Relaxed structures from a DFT study of these cases:
- C on O's site with added F near the interface of amorphous Al2O3 on amorphous InGaZnO4
- C on O's site near the interface of amorphous Al2O3 on amorphous InGaZnO4

They can include metastable forms and reference structures, such as a clean host or a free molecule. Learned potentials proposed many of the starting structures, and made any amorphous part.

A periodic cell (Al52CGa20In20O157Zn20, charge +4), relaxed in r2SCAN:
270
Lattice="11 0 0 0 11 0 0 0 25.6374" pbc="T T T"
O 7.536 9.47 0.241
Ga 8.293 3.744 0.283
O 0.252 9.906 0.254
In 2.59 3.91 0.521
Zn 6.941 0.254 0.688
Zn 3.547 0.472 0.668
O 5.67 7.187 0.683
In 9.383 9.072 1.012
Ga 5.686 5.296 1.069
In 3.559 7.487 1.12
O 5.82 3.233 1.159
O 8.987 5.277 1.158
In 10.947 6.118 1.168
O 1.374 7.699 1.182
O 3.832 5.354 1.401
O 9.092 2.619 1.558
Zn 10.98 2.891 1.628
O 3.151 2.126 1.729
O 3.285 9.835 1.713
O 0.442 0.969 1.76
Zn 1.413 9.626 1.839
O 0.954 4.426 2.243
O 5.752 0.254 2.39
O 8.735 10.617 2.413
Ga 5.566 2.096 2.507
O 9.619 7.535 2.526
O 6.386 5.584 2.878
Zn 8.39 5.893 2.923
Ga 10.302 0.335 3.024
O 4.288 7.716 3.152
Zn 8.662 2.938 3.361
Ga 2.784 1.986 3.507
O 0.313 9.732 3.476
In 4.245 9.894 3.559
O 7.001 2.151 3.73
O 1.019 6.691 3.805
O 4.512 2.738 3.92
Zn 4.947 4.731 3.918
Ga 1.394 4.864 3.995
Ga 10.683 7.966 3.962
In 7.353 10.944 4.06
O 9.347 4.445 4.349
Zn 2.848 7.129 4.299
In 6.011 7.371 4.345
O 9.969 1.502 4.41
O 2.909 0.402 4.471
O 1.606 2.958 4.52
O 3.191 5.191 4.625
O 5.975 9.46 4.62
O 7.957 6.946 4.925
Zn 1.458 10.049 5.007
O 2.933 8.836 5.196
Zn 10.697 3.237 5.33
Ga 5.852 2.477 5.386
O 8.736 10.057 5.444
O 6.181 4.309 5.52
O 10.692 8.156 5.773
O 6.848 1.024 5.913
In 8.182 5.088 5.942
O 0.843 4.818 6.018
O 5.122 6.862 6.224
In 2.752 3.824 6.305
In 9.778 0.576 6.375
O 4.332 2.227 6.513
Zn 2.972 0.741 6.563
In 8.685 8.275 6.561
Zn 0.322 6.529 6.709
O 0.802 10.777 6.683
In 3.824 8.245 6.988
O 9.958 2.614 7.055
O 9.396 6.343 7.329
Zn 5.649 5.337 7.402
O 4.242 10.358 7.442
In 6.428 10.776 7.453
O 1.707 7.697 7.644
O 2.15 2.267 7.717
O 7.45 4.447 7.832
O 7.023 8.792 7.797
Ga 0.809 9.339 7.847
O 3.982 4.416 7.889
O 8.487 0.455 8.084
Ga 4.278 2.465 8.463
In 8.108 2.558 8.457
O 6.068 1.705 8.602
In 0.416 3.132 8.631
O 10.088 9.157 8.569
Zn 8.709 5.491 8.964
O 4.048 8.226 9.139
O 1.909 9.824 9.327
O 5.498 5.955 9.389
Ga 3.92 10.098 9.353
O 1.717 4.541 9.544
In 6.227 7.893 9.539
O 9.566 3.853 9.594
Zn 2.118 7.709 9.649
O 3.686 0.934 9.678
O 10.967 1.38 9.727
Ga 3.792 5.062 9.668
In 9.475 0.007 9.886
Zn 1.675 0.646 9.976
O 8.284 7.071 10.098
Ga 9.87 8.056 10.066
O 4.31 3.356 10.225
O 5.756 9.993 10.174
Zn 6.344 0.902 10.358
O 0.379 7.133 10.405
O 8.138 1.551 10.531
O 3.056 6.297 10.963
Ga 3.781 2.015 11.35
In 0.931 5.351 11.269
O 9.71 9.479 11.279
In 9.292 2.924 11.586
O 2.091 1.505 11.685
O 3.46 9.309 11.834
Zn 7.826 6.42 11.924
Ga 4.11 7.505 11.911
O 5.311 1.046 12.035
O 5.946 7.669 12.072
Zn 5.243 10.087 12.204
O 10.938 3.908 12.28
O 8.105 4.604 12.286
O 10.1 1.279 12.831
O 4.412 3.05 13.015
Ga 0.949 1.308 13.084
Ga 9.862 9.045 13.083
O 8.399 7.835 13.166
C 4.523 4.285 13.363
O 0.589 8.281 13.37
Ga 2.309 9.188 13.351
Ga 5.883 1.935 13.58
Zn 3.035 5.468 13.629
O 1.084 5.607 13.619
O 3.317 7.376 13.558
O 7.603 2.421 13.805
Ga 6.732 8.281 13.815
O 5.636 4.607 13.863
O 6.261 10.087 13.928
O 1.526 10.786 13.925
Al 7.97 4.198 13.989
Al 0.214 4.073 14.098
O 1.224 2.652 14.248
O 9.534 10.01 14.58
O 9.553 3.88 14.749
Al 0.678 7.03 14.651
In 9.263 1.143 14.794
O 7.545 5.644 14.942
O 3.145 9.287 15.08
O 5.267 1.424 15.249
O 5.729 7.578 15.226
O 10.179 7.246 15.513
Al 3.643 7.596 15.493
Al 5.803 5.671 15.631
O 4.026 5.81 15.558
Al 6.153 10.885 15.573
Al 1.981 10.475 15.71
O 1.935 6.878 15.816
O 3.091 3.488 15.894
O 0.696 4.343 16.028
Al 9.843 9.007 16.045
O 7.767 0.362 16.13
Al 1.445 2.577 16.068
Al 8.627 6.527 16.084
O 2.289 1.062 16.293
O 10.575 1.944 16.314
Al 2.449 5.125 16.259
O 8.175 8.294 16.307
Al 4.59 2.74 16.396
O 0.49 9.671 16.363
O 5.828 4.047 16.525
Al 9.845 3.599 16.661
O 5.525 9.742 16.733
Al 6.506 8.2 16.936
O 8.954 5.143 17.141
O 8.107 2.814 17.177
O 6.7 6.353 17.28
O 3.955 7.735 17.368
Al 7.282 4.346 17.539
O 2.734 10.196 17.65
Al 7.883 1.16 17.738
O 4.334 1.945 17.914
Al 4.22 9.384 17.892
O 2.502 5.264 17.987
O 1.53 2.62 18.06
Al 0.977 9.601 18.095
Al 2.639 1.094 18.158
Al 2.745 6.937 18.44
O 10.314 3.514 18.488
O 10.175 9.107 18.529
O 6.49 0.52 18.623
O 1.369 7.983 18.613
O 9.338 0.815 18.688
Al 10.896 1.813 18.715
Al 1.142 4.326 18.738
O 6.712 8.481 18.695
O 0.888 0.233 18.832
O 0.09 5.759 18.895
Al 7.186 6.763 19.135
Al 9.434 5.052 19.223
O 7.449 4.742 19.268
O 8.923 6.842 19.303
Al 10.678 7.451 19.293
Al 5.143 1.519 19.478
Al 9.476 10.315 19.641
O 4.556 9.372 19.658
Al 6.387 9.961 19.81
O 3.361 0.909 19.874
O 3.46 6.767 20.029
O 5.945 6.385 20.348
O 1.859 4.259 20.413
O 0.449 1.93 20.471
O 6 2.811 20.456
O 7.999 10.18 20.505
Al 0.976 0.204 20.738
Al 6.146 4.624 20.797
Al 4.855 7.768 20.797
O 5.588 0.364 20.883
O 9.763 4.713 20.944
O 2.077 9.78 20.861
O 0.101 7.483 21.018
Al 3.766 10.5 20.964
Al 2.947 5.487 21.126
O 10.443 10.379 21.075
Al 1.288 2.999 21.532
O 6.218 8.784 21.465
O 4.38 4.573 21.663
Al 6.605 1.67 21.828
Al 0.05 5.792 21.832
Al 1.667 8.186 21.791
O 3.613 8.27 22.048
Al 7.606 9.625 22.144
O 1.813 6.298 22.208
O 8.271 2.348 22.264
O 7.188 4.857 22.304
Al 8.877 4.198 22.403
O 0.991 0.484 22.549
O 2.684 2.458 22.534
O 0.41 3.981 22.666
O 3.879 10.955 22.768
Al 4.139 3.366 22.934
Al 10.605 10.243 22.875
O 7.002 0.109 23.025
O 9.068 9.081 23.004
O 5.606 2.394 23.142
O 9.768 5.931 23.102
Al 2.468 0.847 23.324
O 0.773 8.871 23.293
O 5.024 6.451 23.633
Al 6.58 5.765 23.708
Al 4.128 7.915 23.672
Al 9.27 7.459 23.766
Al 5.358 10.833 23.752
Al 8.691 1.704 23.877
O 10 0.532 24.209
O 9.319 3.532 24.237
O 7.575 7.168 24.218
O 5.341 9.132 24.272
Al 0.104 3.928 24.359
O 4.055 3.47 24.708
O 2.822 8.052 24.825
O 2.146 0.503 24.985
Al 5.709 2.634 25.02
Al 1.036 8.387 25.021
O 6.706 4.625 25.112
O 7.488 1.95 25.187
O 10.269 7.642 25.237
Al 6.528 8.212 25.209
O 5.194 0.801 25.258
O 1.006 5.129 25.263
O 0.627 2.572 25.369
Al 0.439 0.736 25.501

A periodic cell (Al52CGa20In20O157Zn20, charge +3, net moment 1 μB), relaxed in r2SCAN:
270
Lattice="11 0 0 0 11 0 0 0 25.6374" pbc="T T T"
O 7.552 9.475 0.23
O 0.265 9.909 0.245
Ga 8.295 3.756 0.285
In 2.591 3.916 0.523
Zn 6.963 0.257 0.716
Zn 3.558 0.484 0.685
O 5.669 7.184 0.655
In 9.395 9.078 1.019
Ga 5.688 5.298 1.07
O 8.986 5.296 1.14
In 3.564 7.5 1.128
O 5.822 3.236 1.155
In 10.954 6.125 1.178
O 1.381 7.706 1.168
O 3.833 5.364 1.382
O 9.093 2.638 1.556
Zn 10.983 2.895 1.637
O 3.137 2.139 1.727
O 3.29 9.838 1.71
O 0.431 0.971 1.754
Zn 1.417 9.628 1.846
O 0.958 4.435 2.236
O 5.753 0.266 2.383
O 8.729 10.633 2.399
Ga 5.581 2.108 2.514
O 9.627 7.539 2.521
O 6.394 5.587 2.864
Zn 8.398 5.892 2.926
Ga 10.299 0.338 3.031
O 4.293 7.726 3.151
Zn 8.673 2.943 3.372
Ga 2.787 2.002 3.512
O 0.312 9.739 3.472
In 4.237 9.905 3.571
O 7.01 2.157 3.733
O 1.035 6.714 3.778
O 4.518 2.748 3.916
Zn 4.963 4.747 3.931
Ga 1.397 4.887 3.992
Ga 10.684 7.969 3.969
In 7.355 10.955 4.074
O 9.351 4.473 4.331
Zn 2.863 7.14 4.327
O 9.971 1.523 4.4
In 6.018 7.389 4.353
O 2.897 0.413 4.464
O 1.605 2.98 4.515
O 3.199 5.204 4.614
O 5.976 9.475 4.614
O 7.966 6.966 4.926
Zn 1.45 10.044 5.021
O 2.943 8.852 5.208
Zn 10.702 3.266 5.332
Ga 5.849 2.492 5.397
O 8.754 10.075 5.437
O 6.19 4.322 5.515
O 10.706 8.176 5.775
O 6.836 1.034 5.919
In 8.194 5.106 5.945
O 0.848 4.856 6.001
O 5.117 6.889 6.225
In 2.749 3.853 6.307
In 9.784 0.602 6.378
O 4.319 2.247 6.513
Zn 2.949 0.761 6.57
In 8.686 8.302 6.577
Zn 0.333 6.557 6.732
O 0.811 10.801 6.693
O 9.957 2.646 7.048
In 3.838 8.279 7.019
O 9.407 6.368 7.333
Zn 5.656 5.379 7.411
O 4.23 10.396 7.465
In 6.421 10.819 7.491
O 2.129 2.295 7.71
O 1.719 7.726 7.669
O 7.444 4.479 7.835
O 7.024 8.836 7.836
O 3.984 4.447 7.881
Ga 0.814 9.368 7.867
O 8.49 0.492 8.086
Ga 4.272 2.491 8.463
In 8.097 2.586 8.463
O 6.059 1.733 8.617
In 0.41 3.163 8.629
O 10.088 9.175 8.579
Zn 8.701 5.523 8.962
O 4.055 8.287 9.189
O 5.494 6.007 9.383
O 1.9 9.865 9.355
Ga 3.91 10.166 9.376
O 9.565 3.883 9.585
O 1.743 4.537 9.569
In 6.231 7.949 9.587
O 3.648 1.003 9.697
Ga 3.81 5.098 9.665
Zn 2.132 7.75 9.675
O 10.916 1.441 9.798
In 9.44 0.015 9.897
Zn 1.636 0.686 9.98
O 8.291 7.084 10.117
Ga 9.883 8.062 10.072
O 4.352 3.394 10.205
O 5.711 10.096 10.26
Zn 6.277 1.017 10.427
O 0.402 7.156 10.434
O 8.109 1.569 10.561
O 3.076 6.31 10.988
In 0.978 5.373 11.288
O 9.723 9.48 11.296
Ga 3.693 2.156 11.373
In 9.369 2.907 11.536
O 2.064 1.485 11.711
Zn 7.82 6.385 11.913
Ga 4.133 7.528 11.915
O 3.457 9.323 11.89
O 5.972 7.658 12.043
O 5.204 1.238 12.135
Zn 5.164 10.249 12.249
O 10.981 3.91 12.286
O 8.153 4.572 12.293
O 3.783 3.719 12.811
O 10.102 1.28 12.862
Ga 0.942 1.279 13.112
Ga 9.863 9.003 13.08
O 8.399 7.798 13.19
C 4.994 3.82 13.276
O 0.607 8.248 13.384
Ga 2.301 9.175 13.37
Ga 5.909 2.115 13.648
O 5.422 4.959 13.568
O 1.166 5.569 13.647
O 3.365 7.336 13.573
Zn 3.16 5.418 13.668
Ga 6.706 8.282 13.754
O 7.674 2.44 13.93
O 6.245 10.084 13.911
Al 8.107 4.19 13.992
O 1.515 10.763 13.964
Al 0.28 4.056 14.088
O 1.24 2.618 14.28
O 9.55 9.979 14.58
Al 0.724 6.989 14.652
In 9.27 1.11 14.812
O 9.648 3.942 14.783
O 7.542 5.587 14.938
O 3.146 9.26 15.093
O 5.755 7.563 15.217
O 5.271 1.415 15.261
O 4.043 5.764 15.537
O 10.211 7.206 15.495
Al 3.661 7.572 15.485
Al 5.826 5.678 15.644
Al 6.156 10.879 15.55
Al 1.989 10.448 15.735
O 1.963 6.856 15.842
O 3.11 3.464 15.898
Al 9.868 8.966 16.023
O 7.771 0.326 16.138
Al 1.463 2.553 16.09
O 0.738 4.319 16.083
Al 8.657 6.491 16.051
O 2.304 1.037 16.317
O 10.588 1.928 16.333
Al 2.461 5.098 16.275
O 8.216 8.247 16.325
Al 4.603 2.714 16.401
O 0.496 9.643 16.389
O 5.85 4.023 16.47
Al 9.885 3.596 16.67
O 5.54 9.726 16.72
Al 6.535 8.19 16.921
O 8.963 5.129 17.141
O 8.123 2.791 17.18
O 6.688 6.33 17.274
O 3.98 7.706 17.362
Al 7.296 4.32 17.52
Al 7.892 1.136 17.738
O 2.748 10.165 17.663
O 4.346 1.941 17.932
Al 4.243 9.358 17.885
O 2.535 5.243 18.004
O 1.547 2.601 18.078
Al 0.988 9.577 18.121
Al 2.652 1.072 18.175
Al 2.767 6.921 18.442
O 10.325 3.499 18.497
O 6.498 0.5 18.627
O 1.386 7.956 18.622
O 10.199 9.088 18.576
O 9.348 0.795 18.693
Al 10.905 1.796 18.716
Al 1.155 4.313 18.737
O 6.728 8.465 18.684
O 0.902 0.22 18.839
O 0.098 5.742 18.89
Al 7.194 6.743 19.124
Al 9.441 5.034 19.227
O 7.452 4.719 19.254
O 8.928 6.819 19.312
Al 10.687 7.431 19.304
Al 5.154 1.496 19.488
O 4.571 9.35 19.655
Al 9.487 10.304 19.657
Al 6.399 9.941 19.811
O 3.374 0.882 19.885
O 3.474 6.756 20.037
O 5.955 6.365 20.338
O 1.861 4.254 20.418
O 0.456 1.921 20.476
O 6.014 2.79 20.459
O 8.007 10.167 20.511
Al 0.985 0.197 20.748
Al 6.154 4.605 20.791
Al 4.871 7.748 20.803
O 5.599 0.341 20.887
O 9.772 4.697 20.949
O 2.074 9.764 20.855
O 0.11 7.463 21.027
Al 3.773 10.464 20.976
Al 2.957 5.474 21.129
O 10.448 10.384 21.092
Al 1.294 2.991 21.536
O 6.236 8.761 21.459
O 4.388 4.552 21.65
Al 6.616 1.652 21.835
Al 0.063 5.776 21.843
Al 1.672 8.177 21.795
O 3.627 8.291 22.04
O 1.833 6.294 22.212
Al 7.613 9.614 22.15
O 8.278 2.338 22.266
O 7.193 4.849 22.297
Al 8.879 4.191 22.406
O 2.693 2.451 22.53
O 1.008 0.476 22.555
O 0.428 3.982 22.671
O 3.887 10.949 22.774
Al 4.149 3.356 22.934
Al 10.614 10.242 22.888
O 7.007 0.099 23.024
O 9.077 9.076 23.006
O 5.614 2.382 23.141
O 9.774 5.926 23.103
Al 2.482 0.846 23.332
O 0.782 8.867 23.291
O 5.028 6.45 23.576
Al 6.581 5.764 23.699
Al 4.139 7.917 23.667
Al 9.277 7.454 23.771
Al 5.366 10.833 23.762
Al 8.703 1.708 23.885
O 10.01 0.533 24.207
O 9.324 3.533 24.23
O 7.578 7.167 24.206
O 5.356 9.129 24.263
Al 0.107 3.933 24.365
O 4.059 3.468 24.703
O 2.835 8.052 24.817
O 2.157 0.514 24.991
Al 5.715 2.631 25.023
Al 1.046 8.386 25.024
O 6.705 4.624 25.099
O 7.495 1.95 25.187
O 10.276 7.646 25.235
Al 6.543 8.217 25.208
O 5.201 0.802 25.261
O 1.008 5.138 25.259
O 0.627 2.576 25.367
Al 0.45 0.741 25.509

A periodic cell (Al52CGa20In20O157Zn20, charge +3, net moment 1 μB), relaxed in r2SCAN:
270
Lattice="11 0 0 0 11 0 0 0 25.6374" pbc="T T T"
O 7.579 9.503 0.219
O 0.283 9.932 0.244
Ga 8.298 3.775 0.324
In 2.582 3.943 0.507
O 5.677 7.192 0.632
Zn 7.011 0.288 0.73
Zn 3.589 0.519 0.693
In 9.409 9.104 1.048
Ga 5.691 5.308 1.075
O 8.98 5.333 1.129
In 3.568 7.513 1.098
O 5.863 3.241 1.182
In 10.955 6.154 1.183
O 1.391 7.731 1.156
O 3.839 5.378 1.356
O 9.081 2.656 1.598
Zn 10.972 2.91 1.634
O 3.317 9.825 1.638
O 3.122 2.19 1.662
O 0.426 0.991 1.754
Zn 1.441 9.652 1.86
O 0.943 4.465 2.174
O 5.783 0.285 2.363
O 8.733 10.668 2.4
O 9.598 7.578 2.541
Ga 5.698 2.122 2.562
O 6.375 5.569 2.863
Ga 10.311 0.339 3.044
Zn 8.435 5.841 2.969
O 4.263 7.704 3.108
Ga 2.782 2.011 3.44
Zn 8.757 2.897 3.464
O 0.328 9.757 3.492
In 4.218 9.886 3.532
O 0.962 6.714 3.7
O 7.075 2.115 3.821
O 4.526 2.705 3.909
Zn 4.914 4.718 3.905
Ga 1.286 4.881 3.964
Ga 10.674 8.011 3.982
In 7.301 10.927 4.083
Zn 2.788 7.13 4.211
O 2.879 0.388 4.263
O 9.366 4.51 4.272
In 6.002 7.325 4.28
O 1.606 3.014 4.397
O 10.047 1.492 4.457
O 5.965 9.393 4.519
O 3.153 5.215 4.573
O 7.911 6.859 4.952
Zn 1.513 10.204 5.023
O 2.844 8.819 5.12
O 8.707 10.03 5.389
Ga 5.682 2.445 5.463
O 6.112 4.259 5.502
Zn 10.988 3.012 5.577
O 10.623 8.143 5.802
O 6.545 0.923 5.942
O 0.783 4.901 5.897
In 8.246 4.957 5.944
O 5.064 6.845 6.148
In 2.714 4.011 6.32
In 9.681 0.542 6.377
In 8.598 8.21 6.515
O 4.108 2.367 6.632
Zn 0.205 6.51 6.731
O 0.753 10.763 6.747
In 3.767 8.24 6.892
Zn 2.668 0.904 6.996
O 9.644 2.637 7.02
O 1.444 2.523 7.196
Zn 5.634 5.333 7.238
O 4.073 10.351 7.275
O 9.324 6.27 7.387
In 6.256 10.769 7.591
O 1.658 7.628 7.65
O 7.34 4.388 7.776
O 7.011 8.798 7.759
Ga 0.755 9.261 7.843
O 8.357 0.41 8.042
O 3.913 4.571 8.035
In 7.938 2.499 8.489
Ga 4.285 2.597 8.573
O 10.067 9.037 8.629
O 5.953 1.804 8.733
In 0.073 3.031 8.671
Zn 8.433 5.467 9.007
O 4.064 8.252 9.025
O 3.18 1.092 9.069
Ga 3.763 10.182 9.161
O 5.902 6.027 9.384
O 1.845 9.747 9.378
In 6.206 8.084 9.53
Zn 2.158 7.576 9.608
O 9.277 3.725 9.697
Ga 4.309 5.255 9.783
O 5.581 10.247 9.8
In 9.271 10.762 9.812
O 10.743 1.267 9.873
Zn 1.515 0.537 10.088
Ga 9.961 7.915 10.143
O 1.194 3.894 10.209
O 8.336 7.033 10.2
O 4.185 3.462 10.324
O 0.449 6.943 10.479
Zn 6.075 1.017 10.564
O 7.995 1.27 10.586
O 3.253 6.391 10.795
Ga 2.604 3.114 11.202
O 9.818 9.373 11.327
In 9.453 2.417 11.485
O 2.14 1.414 11.692
In 0.616 5.304 11.714
Zn 7.593 6.54 11.929
Ga 4.156 7.586 11.883
O 5.985 7.863 11.995
O 3.424 9.346 11.96
O 5.171 1.307 12.214
O 7.262 4.556 12.19
O 5.156 5.098 12.488
O 2.256 4.244 12.601
C 6.059 4.258 12.648
O 9.921 4.075 12.674
Zn 4.692 10.572 12.684
O 10.267 1.02 12.848
Ga 9.851 9.033 13.139
Ga 1.083 1.17 13.152
O 8.376 7.836 13.257
Ga 2.28 9.016 13.437
Ga 6.017 2.333 13.451
O 3.361 7.227 13.501
O 7.87 2.308 13.558
Zn 3.485 5.218 13.58
O 0.557 8.266 13.601
Ga 6.699 8.436 13.733
Al 8.365 4.053 13.802
O 0.375 5.665 13.814
O 6.179 10.186 13.965
O 1.758 10.732 13.994
Al 0.093 4.023 14.349
O 1.005 2.518 14.351
O 7.34 5.198 14.645
O 9.603 10.022 14.65
In 9.359 1.165 14.803
Al 0.596 6.993 14.882
O 9.524 3.529 15.066
O 3.245 9.162 15.1
O 5.434 1.659 15.157
O 5.87 7.605 15.218
O 4.256 5.684 15.369
Al 3.78 7.482 15.4
Al 6.197 0.049 15.538
Al 6.037 5.691 15.688
O 2.091 6.735 15.735
O 3.162 3.436 15.8
Al 2.165 10.426 15.764
O 10.328 7.327 16.038
O 7.819 0.434 16.128
Al 1.502 2.514 16.128
O 0.788 4.279 16.107
Al 2.543 5.046 16.201
Al 9.964 9.127 16.154
O 2.429 1.041 16.311
Al 4.684 2.784 16.392
O 0.631 9.732 16.415
O 10.687 1.826 16.608
O 8.318 8.508 16.551
O 5.852 4.124 16.695
O 5.587 9.837 16.694
Al 9.817 3.431 16.841
Al 6.601 8.325 16.865
Al 8.883 6.791 16.971
O 8.99 5.019 17.183
O 6.932 6.444 17.206
O 4.107 7.664 17.316
O 8.137 2.727 17.406
Al 7.342 4.254 17.613
O 2.877 10.16 17.651
Al 7.945 1.046 17.803
O 4.455 1.934 17.895
O 2.627 5.219 17.942
Al 4.358 9.329 17.888
O 1.671 2.614 18.081
Al 1.141 9.601 18.132
Al 2.763 1.088 18.172
Al 2.904 6.882 18.402
Al 10.986 1.736 18.64
O 10.408 3.474 18.585
O 1.531 7.941 18.553
O 10.357 9.102 18.593
O 6.543 0.439 18.663
O 9.41 0.716 18.728
Al 1.24 4.298 18.712
O 6.652 8.463 18.681
O 1.03 0.228 18.843
O 0.161 5.741 18.843
O 8.985 6.887 18.871
Al 7.168 6.763 19.116
Al 9.516 5.008 19.188
Al 10.882 7.446 19.23
O 7.496 4.824 19.294
Al 5.229 1.506 19.486
O 4.584 9.358 19.684
Al 9.551 10.248 19.691
O 3.468 0.913 19.874
Al 6.417 9.937 19.855
O 3.531 6.738 20.028
O 0.504 1.918 20.449
O 6.084 2.818 20.443
O 1.887 4.271 20.412
O 5.995 6.4 20.375
O 8.059 10.049 20.503
Al 1.012 0.215 20.76
Al 6.177 4.628 20.836
Al 4.883 7.768 20.837
O 2.106 9.786 20.844
O 5.664 0.365 20.906
O 9.739 4.851 20.924
O 0.135 7.488 20.969
Al 3.805 10.497 20.978
Al 2.981 5.483 21.134
O 10.488 10.39 21.119
Al 1.297 3.003 21.526
O 6.239 8.786 21.495
O 4.415 4.556 21.645
Al 6.661 1.682 21.85
Al 0.071 5.827 21.839
Al 1.697 8.211 21.809
O 3.624 8.297 22.046
O 1.835 6.311 22.191
Al 7.636 9.622 22.18
O 8.324 2.373 22.264
O 7.225 4.873 22.319
Al 8.925 4.236 22.42
O 2.694 2.497 22.543
O 1.042 0.496 22.559
O 0.352 3.981 22.625
O 3.912 10.984 22.766
Al 4.172 3.373 22.945
Al 10.638 10.27 22.915
O 7.043 0.121 23.026
O 9.103 9.093 23.025
O 5.643 2.409 23.134
O 9.802 5.973 23.107
Al 2.507 0.88 23.345
O 0.793 8.877 23.288
O 5.046 6.469 23.522
Al 6.593 5.782 23.72
Al 4.161 7.934 23.67
Al 9.287 7.48 23.804
Al 5.394 10.86 23.765
Al 8.739 1.754 23.897
O 10.034 0.562 24.203
O 9.327 3.576 24.244
O 7.586 7.189 24.212
O 5.374 9.15 24.259
Al 0.111 3.958 24.354
O 4.085 3.491 24.704
O 2.839 8.052 24.79
O 2.177 0.537 24.995
Al 5.736 2.654 25.04
Al 1.058 8.406 25.034
O 6.698 4.632 25.105
O 7.521 1.974 25.189
O 1.014 5.174 25.218
Al 6.562 8.247 25.221
O 5.226 0.83 25.252
O 10.286 7.674 25.252
O 0.626 2.598 25.35
Al 0.473 0.763 25.521
